Relaxed crystal structures

Mg2NbN3 (P21/c), relaxed in r2SCAN:
{"group": "P2_1/c", "cell": {"a": 5.376, "b": 9.29, "c": 10.719, "beta": 109.44}, "sites": [["Mg", "4e", 0.2406, 0.0813, 0.4963], ["Mg", "4e", 0.2523, 0.5826, 0.2514], ["Mg", "4e", 0.25, 0.0819, 0.9969], ["Mg", "4e", 0.2599, 0.7476, 0.0057], ["Nb", "4e", 0.2099, 0.2482, 0.2404], ["Nb", "4e", 0.2878, 0.5858, 0.7558], ["N", "4e", 0.0012, 0.5904, 0.8709], ["N", "4e", 0.0015, 0.2441, 0.8654], ["N", "4e", 0.0146, 0.0866, 0.1311], ["N", "4e", 0.4804, 0.0806, 0.3659], ["N", "4e", 0.4947, 0.588, 0.6305], ["N", "4e", 0.4978, 0.2417, 0.6309]]}

Mg2NbN3 (P21/c), relaxed in HSE06:
{"group": "P2_1/c", "cell": {"a": 5.36, "b": 9.262, "c": 10.695, "beta": 109.41}, "sites": [["Mg", "4e", 0.2403, 0.0811, 0.4962], ["Mg", "4e", 0.2523, 0.5825, 0.2514], ["Mg", "4e", 0.2501, 0.0817, 0.9968], ["Mg", "4e", 0.2601, 0.7474, 0.0058], ["Nb", "4e", 0.2095, 0.2479, 0.2402], ["Nb", "4e", 0.2881, 0.5861, 0.7558], ["N", "4e", 0.0015, 0.5911, 0.8705], ["N", "4e", 0.0015, 0.2434, 0.8646], ["N", "4e", 0.0161, 0.0868, 0.1317], ["N", "4e", 0.4785, 0.0806, 0.3651], ["N", "4e", 0.4943, 0.5886, 0.6311], ["N", "4e", 0.4975, 0.2408, 0.6316]]}
